Relaxed surfaces of Sr8Ti7O24 (P-1)

Miller indices refer to the conventional cell with roughly a = 3.9 Å, b = 7.8 Å, c = 31.0 Å, alpha = 93.6°, beta = 91.5°, gamma = 90.0°. A slab's termination, or an adsorbate's site, needn't be the most stable one. Unless it was free, the lattice is the bulk crystal's, which may come from another functional.

A (11-1) slab (144 O, 48 Sr and 42 Ti atoms), relaxed in r2SCAN+U with the first 95 atoms held:
234
Lattice="8.7338 0 0 -2.978 31.1388 0 0 0 27.2445" pbc="T T F"
O -0.015 7.904 11.469
Ti 4.053 19.638 11.527
Sr 4.325 6.082 11.587
O -0.43 19.607 11.609
O -0.02 4.213 11.661
Sr 4.334 2.174 11.776
O 8.708 0.14 11.875
O 2.097 13.905 12.001
O 4.205 17.628 12
Sr 1.368 29.41 11.964
O 6.087 12.024 12.115
Sr 1.624 17.338 12.096
O 5.723 27.552 12.072
O 1.608 10.01 12.164
Ti 1.648 11.936 12.215
Sr 1.381 25.506 12.156
O 6.094 8.079 12.339
Sr 1.393 21.566 12.343
O 5.718 23.449 12.282
Ti 1.68 8.064 12.374
O 6.089 4.171 12.541
O 1.814 6.12 12.484
O 1.123 14.889 12.464
O 5.707 19.845 12.465
O 1.643 2.216 12.606
Ti 1.701 4.17 12.564
Ti 1.715 0.268 12.746
O 6.082 0.268 12.746
Ti -1.248 27.504 12.929
O -1.19 29.458 12.887
O 3.48 11.829 13.028
O -0.67 16.785 13.029
O -1.361 25.554 13.008
O 3.098 27.503 12.951
Sr -0.94 10.108 13.149
Ti -1.227 23.61 13.118
O 3.469 8.225 13.21
O 3.093 23.595 13.153
Sr 7.805 6.167 13.337
Ti -1.195 19.737 13.277
O -1.155 21.664 13.328
O 3.464 4.122 13.42
Sr -1.171 14.336 13.397
O 3.1 19.65 13.377
Sr 7.819 2.264 13.528
O 4.982 14.046 13.493
O -1.644 17.769 13.491
O 3.457 0.395 13.618
Sr 4.853 29.5 13.716
O 0.473 27.461 13.831
O 0.883 12.067 13.884
Sr 4.862 25.592 13.905
Ti 5.134 12.036 13.966
O 0.468 23.77 14.023
O 5.118 6.21 14.148
O 0.845 8.156 14.087
Ti 5.171 8.159 14.129
O 5.34 10.12 14.054
Sr 4.88 21.675 14.09
O 0.465 19.592 14.233
O 0.838 4.257 14.291
Ti 5.182 4.258 14.313
O 5.277 2.31 14.433
O 0.832 0.357 14.497
Ti 5.199 0.357 14.497
Sr 2.643 14.229 14.501
O 5.2 15.1 14.493
O 2.219 16.753 14.501
Sr 4.776 17.623 14.493
O 2.142 29.542 14.561
O -2.152 27.595 14.703
Ti 2.238 27.594 14.681
O 6.954 12.26 14.762
O 2.301 25.643 14.846
Sr 2.539 10.177 14.904
O 2.079 21.732 14.94
O -2.159 23.696 14.907
Ti 2.248 23.693 14.865
O 6.951 8.082 14.971
Ti 2.285 19.816 15.028
Sr 2.558 6.26 15.089
O 6.536 19.785 15.11
O 6.946 4.391 15.163
Sr 2.566 2.352 15.278
O 6.94 0.318 15.376
O 0.329 14.083 15.503
O 2.438 17.806 15.501
Sr -0.4 29.588 15.466
O 4.319 12.202 15.617
Sr -0.144 17.516 15.597
O 3.955 27.73 15.574
O -0.159 10.188 15.666
Ti -0.119 12.115 15.717
Sr -0.386 25.685 15.657
O 3.95 23.627 15.784
O 1.873 27.156 7.882
O 2.119 12.842 8.113
O 1.896 23.308 8.112
O 1.689 19.706 8.154
O 1.523 7.855 8.396
O -1.091 31.069 8.47
O 1.578 3.937 8.574
O 3.289 9.924 8.558
Sr 3.192 29.206 8.623
Sr 3.304 25.298 8.721
O 3.084 13.744 8.792
Sr 3.332 21.275 8.828
Ti 3.211 7.827 8.906
Ti 3.489 11.709 8.89
O 3.45 5.982 8.97
O -0.631 18.23 9.092
Ti 3.239 3.967 9.177
Ti 3.371 0.126 9.343
O 3.443 2.061 9.273
Ti 0.82 27.236 9.29
O 0.605 29.137 9.321
O 4.894 30.992 9.299
O 0.2 25.309 9.356
O 4.856 27.341 9.43
O 5.275 11.831 9.5
Ti 0.809 23.409 9.476
Ti 0.773 19.53 9.566
O 4.869 23.368 9.638
Sr 0.766 1.844 9.688
Sr 0.919 9.841 9.738
O 0.311 21.542 9.714
O 5.248 8.081 9.761
Sr 0.852 5.936 9.871
O 6.88 13.805 9.881
Sr 0.685 14.316 9.885
O 0.362 17.499 9.907
O 5.257 0.031 10.003
O 5.252 4.059 9.978
O 4.968 19.669 9.97
Sr -2.089 29.362 10.177
O 7.207 9.974 10.445
O 2.226 27.12 10.446
O 7.059 6.066 10.525
O 2.702 11.671 10.495
Ti 6.873 11.855 10.527
Sr -2.065 25.419 10.534
Ti 6.786 7.948 10.652
O 2.709 8.045 10.68
Sr 6.672 21.477 10.697
O 2.185 23.622 10.66
Ti 6.972 0.191 10.803
O 7.112 2.191 10.811
O 2.242 19.542 10.817
Ti 6.8 4.064 10.855
O 2.73 4.168 10.919
Sr 4.537 14.145 10.909
O 7.144 14.833 10.921
Sr 6.585 17.571 10.89
O 2.66 0.115 11.049
O 0.037 12.133 11.056
O 4.031 16.507 11.068
Ti 4.089 27.422 11.138
O 3.86 29.305 11.094
O -0.503 27.377 11.18
Ti 4.08 23.487 11.312
O 4.13 25.44 11.339
Sr 4.301 9.929 11.418
O -0.511 23.536 11.41
O 3.843 21.586 11.53
Sr -0.336 21.814 15.826
O 4.451 8.191 15.893
Ti -0.177 8.281 15.909
Ti -0.115 4.365 16.041
O 0.013 6.275 16.01
O -0.653 15.053 16.03
O -0.077 2.413 16.098
O 4.459 4.297 16.128
O 3.874 19.945 16.193
Ti 8.566 0.407 16.349
O 4.364 0.497 16.348
O 1.688 11.962 16.436
Ti 5.892 27.688 16.373
O 1.229 27.778 16.392
O 5.64 29.608 16.455
O 1.724 8.228 16.577
O 1.235 23.801 16.564
Ti 5.874 23.811 16.562
Sr 6.009 6.345 16.695
Ti 5.811 19.969 16.74
O 5.514 25.743 16.656
O 1.788 4.266 16.821
Sr 5.965 10.447 16.757
Sr 5.784 14.109 16.764
O 6.185 16.948 16.751
O 1.096 19.737 16.753
Sr 6.092 2.497 16.903
O 5.641 21.832 16.909
O 3.241 14.216 17.019
O 1.716 0.687 17.236
O 5.198 17.986 17.16
Sr 3.126 29.683 17.204
O -1.289 27.797 17.289
O -0.828 12.311 17.377
Sr 3.064 25.77 17.376
O -1.33 23.882 17.478
O 7.81 8.338 17.607
O 3.504 10.133 17.564
Sr 3.066 21.893 17.638
Ti 3.127 8.302 17.725
Ti 3.369 12.151 17.698
O 7.828 4.408 17.802
O 3.634 6.304 17.835
Ti 3.378 0.562 17.878
O 7.664 0.736 17.909
Sr 0.992 14.221 17.93
Sr 2.754 17.756 17.935
Ti 3.18 4.434 17.984
O 3.272 15.357 17.963
O -1.518 19.691 17.96
O 0.286 16.913 18.106
Ti 0.705 27.733 18.143
O 5.056 12.312 18.211
O 3.74 2.418 18.269
Sr 0.815 10.449 18.331
Ti 0.653 23.901 18.287
O 0.494 25.87 18.258
O 0.413 21.92 18.364
O 0.663 29.961 18.355
Sr 0.645 6.448 18.523
Ti 0.616 20.07 18.451
Sr 0.576 2.608 18.586
O 2.378 27.809 18.696
Sr 6.907 17.576 18.919
O 2.295 23.891 18.926
O 2.182 12.356 19.022
O 2.094 8.343 19.148
O 0.535 17.982 19.136
O 2.253 20.002 19.113
O 2.09 4.48 19.361

A (010) slab (96 O, 32 Sr and 28 Ti atoms), relaxed in r2SCAN+U with the first 68 atoms held:
156
Lattice="3.9265 0 0 1.1714 31.1593 0 0 0 30.6344" pbc="T T F"
Ti 3.881 8.521 11.885
O 1.965 4.629 12.107
Ti 3.898 4.63 12.115
O 3.923 2.685 12.313
O 1.955 0.731 12.353
Ti 3.919 0.731 12.353
O 1.159 29.936 12.392
Ti 1.185 27.99 12.591
O 3.117 27.992 12.599
O 1.135 22.141 12.828
Ti 1.202 24.099 12.82
O 3.11 24.095 12.846
O 1.151 26.05 12.823
O 1.843 17.282 12.945
Ti 1.25 20.23 13.051
O 3.089 20.189 13.123
Sr 1.4 14.843 13.436
O 3.93 12.703 13.548
O 0.947 18.279 13.523
Sr 1.917 10.641 13.701
O 3.932 8.529 13.813
Sr 1.934 6.704 13.943
O 3.926 4.84 14.047
Sr 1.947 2.803 14.178
O 3.918 0.769 14.304
Sr 3.133 30.062 14.417
O 1.153 28.204 14.54
Sr 3.146 26.157 14.658
O 1.15 24.104 14.801
Sr 3.167 22.243 14.893
O 3.251 15.648 14.989
O 1.145 20.503 15.036
Sr 2.945 18.184 15.151
O 3.932 10.719 15.484
Ti 3.83 12.644 15.543
O 1.984 12.725 15.52
O 1.966 8.78 15.75
O 4.092 14.691 15.719
Ti 3.877 8.771 15.768
O 3.92 2.919 16.037
O 1.961 4.875 15.997
Ti 3.896 4.873 16.009
O 3.925 6.832 15.973
O 1.953 0.974 16.244
Ti 3.916 0.974 16.244
O 1.152 26.276 16.516
Ti 1.181 28.235 16.48
O 3.116 28.232 16.492
O 1.157 30.189 16.452
Ti 1.2 24.337 16.721
O 3.111 24.327 16.739
O 0.985 18.417 16.77
Ti 1.247 20.463 16.946
O 3.093 20.383 16.969
O 1.146 22.388 17.005
Sr 2.132 14.924 17.338
O 3.932 12.604 17.453
O 1.826 17.459 17.5
Sr 1.91 10.865 17.596
O 3.928 9.004 17.688
Sr 1.931 6.95 17.831
O 3.924 4.904 17.949
Sr 1.944 3.045 18.072
O 3.914 1.179 18.185
Sr 3.131 30.305 18.31
O 1.151 28.267 18.442
Sr 3.143 26.404 18.546
O 1.145 24.579 18.676
O 3.955 10.108 7.724
O 1.998 12.111 7.761
Ti 3.953 12.266 7.898
O 3.977 14.031 7.934
O 1.986 8.195 7.977
Ti 3.91 8.339 8.044
O 3.948 6.253 8.13
O 1.99 4.323 8.224
O 3.948 2.366 8.252
Ti 3.87 4.422 8.301
O 1.986 0.433 8.473
Ti 3.871 0.559 8.53
O 1.168 29.641 8.623
O 1.144 25.744 8.745
O 3.103 27.706 8.72
Ti 1.234 27.807 8.781
O 0.951 18.02 8.932
O 3.098 23.806 8.962
Ti 1.237 23.935 9.018
O 3.108 19.901 9.212
O 1.153 21.861 9.18
Sr 2.024 14.536 9.327
Ti 1.31 20.015 9.303
Sr 1.956 10.36 9.684
O 3.947 12.014 9.721
O 1.677 17.114 9.702
O 3.939 8.463 9.89
Sr 1.939 6.479 9.955
O 3.929 4.385 10.139
Sr 1.935 2.573 10.18
O 3.925 0.66 10.374
Sr 3.14 29.848 10.415
Sr 3.165 25.947 10.637
O 1.162 27.77 10.63
Sr 3.185 22.051 10.889
O 1.155 24.066 10.865
O 4.09 14.362 11.129
O 1.184 19.875 11.149
Sr 3.562 17.829 11.209
O 1.983 12.462 11.599
Ti 3.807 12.379 11.659
O 3.212 15.363 11.686
O 1.974 8.513 11.839
O 3.932 6.554 11.864
O 3.928 10.47 11.902
Sr 3.144 22.49 18.758
O 1.134 20.401 18.907
Sr 3.641 18.314 18.996
O 4.128 14.887 19.054
O 2.003 12.903 19.369
Ti 3.883 12.914 19.512
O 3.949 10.948 19.619
O 3.18 15.812 19.613
O 3.924 7.052 19.724
O 1.965 9.001 19.682
Ti 3.912 9.049 19.741
O 1.957 5.108 19.92
Ti 3.913 5.143 19.965
O 3.917 3.166 20.101
O 1.951 1.215 20.166
Ti 3.915 1.238 20.209
O 1.157 30.422 20.223
Ti 1.162 28.495 20.449
O 3.118 28.478 20.41
O 1.745 17.764 20.548
O 1.126 22.634 20.632
O 3.108 24.586 20.648
O 1.148 26.539 20.606
Ti 1.164 24.606 20.682
O 3.072 20.68 20.854
Ti 1.18 20.758 20.878
Sr 1.956 11.18 21.319
O 3.991 12.955 21.341
O 0.956 18.729 21.268
Sr 1.952 7.211 21.544
Sr 1.199 15.457 21.52
O 3.926 9.047 21.63
Sr 1.952 3.301 21.782
O 3.921 5.266 21.861
Sr 3.124 30.55 22.029
O 3.915 1.289 22.112
Sr 3.123 26.646 22.272
O 1.154 28.646 22.351
Sr 3.131 22.72 22.516
O 1.143 24.629 22.585
O 3.18 16.405 22.689
Sr 2.937 18.723 22.683
O 1.108 20.912 22.772

A (1-10) slab (144 O, 48 Sr and 42 Ti atoms), relaxed in r2SCAN+U with the first 94 atoms held:
234
Lattice="8.7292 0 0 -2.2649 31.0989 0 0 0 27.7459" pbc="T T F"
Sr -0.952 13.84 12.049
Sr 5.602 21.278 12.033
Sr 7.87 1.938 12.147
O 3.504 3.981 12.141
O 5.264 14.602 12.083
O 1.233 19.553 12.086
O 1.24 23.161 12.098
Sr 5.605 25.222 12.072
O 1.242 27.269 12.116
Sr 5.603 29.13 12.109
O 1.24 31.001 12.127
Sr 7.872 5.851 12.181
O 3.503 7.677 12.155
Sr 7.873 9.772 12.227
O 3.508 11.86 12.178
O -1.101 16.358 12.48
Ti -0.514 19.389 12.85
O -0.125 17.357 12.937
Ti -0.508 23.269 12.921
O -0.412 25.217 12.937
O 1.839 1.935 12.973
Ti 1.765 3.886 13.048
O 6.126 3.886 13.017
O 6.126 7.791 13.03
O 1.892 9.754 12.977
O 6.146 11.707 13.018
O 3.847 19.353 12.991
O -0.629 21.306 13.032
O 3.866 23.269 12.979
Ti -0.502 27.174 12.961
O 3.866 27.174 12.992
O -0.576 29.125 13.036
Ti -0.501 31.079 13.004
O 3.864 31.079 13.004
O 1.675 5.843 13.072
Ti 1.771 7.791 13.088
O 1.388 13.703 13.072
Ti 1.777 11.671 13.159
O 2.364 14.702 13.529
O 6.484 19.2 13.831
Sr 2.119 21.288 13.782
Sr 2.12 25.209 13.827
O 0.023 0.059 13.882
Sr 4.389 1.93 13.9
O 0.021 3.791 13.893
Sr 4.387 5.838 13.937
O 0.023 7.899 13.911
O 0.03 11.508 13.923
O 4.728 16.458 13.926
O 6.489 23.383 13.854
O 6.488 27.079 13.868
Sr 2.122 29.122 13.862
Sr 4.39 9.782 13.976
Sr 2.215 17.22 13.96
O 7.197 13.63 14.498
Sr 4.624 13.99 14.46
Ti 4.735 19.39 14.602
O 7.098 5.829 14.733
O 0.404 19.297 14.716
O 4.878 21.311 14.669
O 0.382 23.248 14.73
Ti 4.746 23.265 14.672
O 0.382 27.161 14.746
Ti 4.741 27.163 14.715
O 4.822 29.117 14.714
O 6.934 1.924 14.803
O 2.645 3.88 14.771
Ti 7.015 3.878 14.802
O 2.645 7.793 14.787
Ti 7.009 7.775 14.845
O 6.878 9.73 14.848
O 2.622 11.744 14.801
O 4.658 25.212 14.784
O 0.381 31.07 14.758
Ti 4.746 31.07 14.758
Ti 7.021 11.651 14.915
O 4.559 17.411 15.019
Sr 7.132 17.051 15.057
Sr -1.364 21.258 15.541
O 5.267 3.962 15.649
Sr 0.812 13.821 15.557
O 7.028 14.583 15.591
O 2.997 19.533 15.594
O 3.003 23.141 15.606
Sr -1.36 25.203 15.58
O 3.006 27.25 15.624
Sr -1.362 29.111 15.617
O 3.004 30.982 15.635
Sr 0.904 1.919 15.655
Sr 0.907 5.831 15.689
O 5.267 7.657 15.663
Sr 0.908 9.752 15.735
O 5.272 11.84 15.686
O 0.663 16.339 15.988
O 5.079 19.837 7.573
O 5.118 23.225 7.809
O 5.187 27.153 7.852
Sr 3.514 21.45 8.236
O -1.101 18.55 8.418
Sr 3.888 25.184 8.508
O 6.591 17.49 8.554
O -0.679 23.276 8.689
Sr 3.934 29.007 8.664
O -0.647 27.179 8.788
O 6.484 29.793 8.767
O 1.985 4 9.027
O 1.458 12.638 9.003
Ti 5.997 19.537 8.958
Ti 6.329 23.188 9.132
O 0.391 9.671 9.17
Ti 6.369 26.98 9.199
O 0.177 2.046 9.285
O 0.184 6.099 9.255
O 2.197 23.315 9.399
O 2.274 27.214 9.416
Ti 0.302 3.929 9.526
O 1.889 19.663 9.457
O 1.887 30.959 9.539
Ti 8.58 0.189 9.629
O 0.384 13.453 9.622
O 6.453 21.251 9.562
O 6.254 25.187 9.573
Ti -0.099 7.847 9.667
Ti 0.007 11.549 9.713
O 6.877 16.678 9.686
Sr 0.217 25.142 9.951
Sr 0.202 21.508 10.161
Sr 0.334 28.87 10.159
O 6.951 0.023 10.347
Sr 0.369 17.605 10.272
O 4.641 19.237 10.283
Sr 2.721 1.882 10.375
O 7.032 4 10.427
O 6.996 11.564 10.376
O 2.59 16.424 10.429
O 7.042 7.948 10.484
O 4.741 23.252 10.497
O 4.799 27.447 10.467
Sr 2.61 5.765 10.609
Sr 2.58 9.821 10.651
Ti 2.859 19.496 10.927
O 5.386 13.597 10.992
Sr 2.867 14.156 10.976
Ti 2.995 23.266 11.026
O 0.904 0.014 11.148
O 5.15 5.952 11.053
O 0.997 7.862 11.129
Ti 2.98 27.145 11.075
Ti 2.818 30.991 11.065
O 5.121 2.062 11.173
O 5.007 9.75 11.177
Ti 5.452 3.862 11.333
O 0.792 3.996 11.292
O 0.806 11.417 11.305
O -1.369 19.226 11.315
O 3.079 21.327 11.27
O 3.02 25.257 11.262
O 2.995 29.163 11.253
O -1.387 23.257 11.366
O -1.41 27.268 11.368
Ti 5.301 7.77 11.457
Ti 5.332 11.679 11.475
O 2.745 17.454 11.47
Sr 5.391 17.267 11.568
Ti 1.179 19.321 16.285
Ti 1.201 23.224 16.298
Ti 1.203 27.166 16.334
O 7.918 3.758 16.426
O 7.894 7.753 16.418
O 3.576 1.87 16.476
O 3.641 9.77 16.488
O -0.832 11.908 16.457
O 1.606 17.392 16.508
O 3.359 5.792 16.638
O 3.305 13.884 16.64
Ti 3.646 0.104 16.661
Ti 3.498 3.958 16.664
Ti 3.548 7.808 16.722
Ti 3.533 11.618 16.732
O 5.663 19.618 16.675
O 1.322 21.365 16.684
O 5.492 23.314 16.711
O 1.492 25.12 16.685
O 5.535 27.039 16.719
O 1.303 28.878 16.726
O 5.61 30.912 16.774
Sr 3.905 21.263 17.063
Sr 3.895 25.212 17.089
O 1.702 3.473 17.333
O 1.807 7.911 17.287
O 1.766 11.736 17.278
O -0.571 23.366 17.306
Sr 3.755 29.347 17.312
O 6.577 16.443 17.363
O -0.561 26.925 17.366
O -0.446 30.866 17.412
Sr 6.13 2.265 17.549
O 4.016 14.774 17.595
Sr 4.505 17.114 17.552
O -0.294 19.286 17.558
Sr 6.265 5.932 17.705
Sr 6.269 13.514 17.764
Sr 6.2 9.679 17.898
O 0.272 5.871 18.142
O 0.078 9.754 18.148
Ti 6.603 23.347 18.149
O 4.608 0.045 18.196
Ti 6.666 19.684 18.213
Ti 6.599 27.015 18.182
O 4.246 3.798 18.32
O 0.19 13.941 18.253
Sr -0.138 16.518 18.309
Ti -2.004 30.676 18.277
O 4.288 7.794 18.374
O 4.259 11.738 18.365
Ti 0.166 4.099 18.539
Ti 0.08 7.833 18.568
Ti 0.05 11.59 18.57
O 6.298 21.601 18.651
O 6.135 25.154 18.697
O 6.276 28.733 18.734
O 7.214 3.786 18.991
O 7.117 7.734 19.067
O 7.097 11.716 19.087
Sr 2.492 13.431 19.094
Sr 2.615 2.111 19.177
Sr 2.531 9.707 19.207
O 0.222 0.901 19.323
Sr 2.622 5.977 19.272
O 5.851 18.681 19.291
O 0.457 14.654 19.557
O 1.341 3.938 19.907
O 1.251 7.821 19.937
O 1.219 11.612 19.923

A (1-11) slab (144 O, 48 Sr and 42 Ti atoms), relaxed in r2SCAN+U with the first 89 atoms held:
234
Lattice="8.7292 0 0 -4.0287 31.3155 0 0 0 25.8084" pbc="T T F"
O 1.785 2.862 11.03
O -0.82 10.827 11.048
O 0.663 15.509 11.034
O 2.997 18.727 11.001
O 0.382 26.402 11.012
Ti 4.741 26.407 10.982
Sr -1.364 20.448 11.141
Ti 3.541 10.775 11.184
O 4.822 28.349 11.2
Sr 6.151 4.891 11.303
O 3.152 12.804 11.325
O 3.003 22.311 11.417
O 1.787 6.943 11.508
O 0.381 30.285 11.462
Ti 4.746 30.285 11.462
O 1.639 16.45 11.6
Sr -1.36 24.363 11.622
O -0.031 0.905 11.725
Ti 1.25 18.479 11.741
Sr 6.154 8.806 11.784
Ti 0.049 2.847 11.943
O 4.409 2.852 11.913
O 1.794 10.527 11.924
O 4.128 13.745 11.891
O 5.61 18.427 11.877
O 3.006 26.392 11.895
O 0.133 4.793 12.093
O 1.135 20.363 12.137
Sr -1.362 28.242 12.096
Ti 1.256 22.326 12.247
O 5.63 22.32 12.304
O 3.004 30.099 12.323
Ti 0.044 6.715 12.423
O 4.409 6.739 12.367
O 6.492 15.445 12.482
O 1.352 24.26 12.481
Sr 2.668 0.805 12.571
O -0.087 8.657 12.644
Sr 3.979 16.199 12.601
O 0.232 12.572 12.734
Sr 6.388 12.933 12.736
O -0.481 18.182 12.695
Ti 1.262 26.203 12.723
O 7.031 2.835 12.794
O 4.386 10.664 12.823
O -3.099 26.199 12.755
Ti 0.056 10.558 12.926
Sr 3.883 20.262 12.88
Sr 2.671 4.688 13.044
O 1.188 28.133 13.016
O 7.031 6.506 13.222
O -0.476 22.336 13.186
O -3.102 30.079 13.204
Ti 1.263 30.079 13.204
O 5.367 0.709 13.392
Sr 3.884 24.153 13.365
Sr 2.672 8.58 13.528
Ti -2.231 18.283 13.483
O 2.168 18.178 13.585
O -0.477 26.007 13.614
O 0.925 2.643 13.654
Ti 5.293 2.639 13.685
O 7.036 10.66 13.714
Sr 0.166 15.908 13.673
O 6.323 16.27 13.675
Sr 2.576 12.643 13.807
O -2.087 20.185 13.764
Sr 3.886 28.037 13.837
O 5.203 4.581 13.928
O 0.063 13.396 13.926
Ti -2.219 22.127 13.986
O 2.145 22.103 14.042
O 0.925 6.521 14.105
O -0.478 30.058 14.085
Ti 5.299 6.515 14.162
Sr 7.917 0.6 14.313
O 5.419 8.479 14.272
O -2.307 24.048 14.315
O 3.549 2.45 14.514
O 0.944 10.414 14.532
O 2.427 15.097 14.518
O 4.76 18.315 14.484
Ti -2.224 25.995 14.466
O 2.146 25.99 14.496
Sr 0.4 20.035 14.625
Ti 5.304 10.363 14.667
O -2.144 27.937 14.683
Sr 7.915 4.479 14.787
O 4.916 12.392 14.809
O 3.732 29.723 7.147
Ti 1.29 11.453 7.529
O 0.256 17.818 7.491
O 7.42 1.519 7.82
O 5.631 6.97 7.827
O -0.025 7.587 7.827
O 1.693 13.174 7.822
Sr 4.019 5.206 7.891
O 7.622 4.885 8.086
O 1.204 22.975 8.05
O -1.647 30.671 8.117
Ti 2.954 30.916 8.071
Sr 4.442 8.972 8.327
O -0.218 11.032 8.265
O 2.438 10.477 8.369
O 3.559 18.874 8.44
Ti 7.027 3.18 8.54
Ti 7.324 6.789 8.476
Ti -0.577 18.961 8.485
O -0.278 20.781 8.537
Sr -3.168 24.727 8.464
O 1.189 26.694 8.52
O 2.519 3.428 8.583
O 2.234 14.215 8.594
Sr -3.217 28.731 8.705
O 5.039 16.035 8.792
O -0.738 24.698 8.818
O 1.305 30.53 8.784
O 2.879 7.162 8.939
Sr 2.145 16.924 8.872
Ti -0.311 22.767 8.859
O 3.929 22.945 8.875
Sr 2.38 21.003 9.035
Sr 1.099 1.16 9.093
O 5.337 3.374 9.103
O -1.592 13.025 9.109
O 6.696 9.289 9.189
O -2.261 18.612 9.162
Ti -0.341 26.561 9.309
O 3.985 26.551 9.284
O -0.647 28.5 9.443
Sr 4.634 13.801 9.457
Ti -0.549 30.388 9.456
Sr 0.982 4.993 9.649
Ti 6.915 11.029 9.577
O -2.21 22.664 9.661
Sr 2.25 24.661 9.672
O 3.888 30.622 9.65
Sr 0.759 8.844 9.763
Ti 4.611 18.781 9.836
O 3.607 1.146 9.913
O 5.059 11.292 9.984
O 4.468 16.605 10.045
Ti 3.493 2.924 10.114
O 7.92 3.082 10.09
O 0.318 18.459 10.082
O -2.255 26.481 10.059
Sr 2.111 28.353 10.225
Sr -1.697 16.522 10.347
O 4.796 20.578 10.304
O 3.698 5.111 10.392
O 7.717 6.794 10.361
Sr 0.663 13.252 10.369
O 6.942 13.774 10.378
Ti 4.785 22.514 10.412
O 0.337 22.602 10.58
O -2.267 30.471 10.629
Ti 3.397 6.918 10.721
O 3.815 8.935 10.718
O 4.778 24.459 10.887
Sr 6.026 0.862 10.976
O 3.598 6.511 14.882
O 4.82 21.897 14.881
Sr 0.693 23.965 14.924
O 2.175 29.926 14.928
Ti -2.216 29.928 14.991
O 1.697 0.484 15.129
O 3.39 16.025 15.108
O 3.516 10.405 15.284
O 5.986 13.288 15.31
O -1.394 17.969 15.318
Ti 3.126 18.134 15.337
O 4.851 25.984 15.349
O 6.211 2.337 15.367
Ti 1.768 2.493 15.532
O 1.895 4.395 15.547
Sr -0.653 8.455 15.521
Sr 0.43 27.959 15.54
O 2.797 19.97 15.576
Ti 3.14 21.944 15.822
O 6.247 6.377 15.89
O 3.203 23.863 15.915
O 4.747 29.692 15.882
O 1.933 8.205 16.014
Sr -0.586 12.077 16.007
Ti 1.948 6.24 16.119
O -0.511 15.139 16.104
Sr 5.593 15.631 16.126
Sr 4.28 0.34 16.231
O -1.416 21.694 16.176
O 0.034 2.307 16.286
O 6.149 10.328 16.264
Ti 3.221 25.803 16.43
Sr 5.665 19.745 16.452
O 3.089 27.721 16.539
Ti 2.011 9.939 16.592
O 1.215 17.905 16.568
O 1.294 22.018 16.595
O -1.301 26.002 16.637
Ti 2.824 29.716 16.638
O 2.13 12.792 16.67
O -1.521 29.704 16.723
O 0.12 6.307 16.798
Sr 4.227 3.962 16.852
Sr 1.87 15.398 16.933
Ti -0.581 17.569 16.891
Sr 5.497 23.612 16.896
O 3.902 17.867 16.992
O 2.621 2.045 17.071
Ti 6.859 2.174 17.09
O 0.336 10.228 17.11
Sr -3.163 27.729 17.053
O 7.308 0.209 17.165
O 1.306 25.505 17.24
Sr 4.52 7.955 17.283
Sr 4.492 11.819 17.28
O -0.836 15.718 17.442
O 4.013 21.519 17.396
O 1.276 29.51 17.399
Sr 0.992 0.293 17.507
O 6.877 4.087 17.452
Ti 7.171 5.914 17.47
O 3.034 6.024 17.473
Ti -0.192 21.957 17.577
O 3.833 14.164 17.677
O 4.292 25.6 17.822
O 5.337 1.932 17.877
O 3.195 9.937 17.93
O 2.646 13.326 17.942
O -1.45 18.577 17.947
Ti -0.255 25.399 17.919
Sr 2.331 19.742 18.019
O -0.79 23.726 18.213
O 6.356 6.967 18.553
O 0.216 20.764 18.727
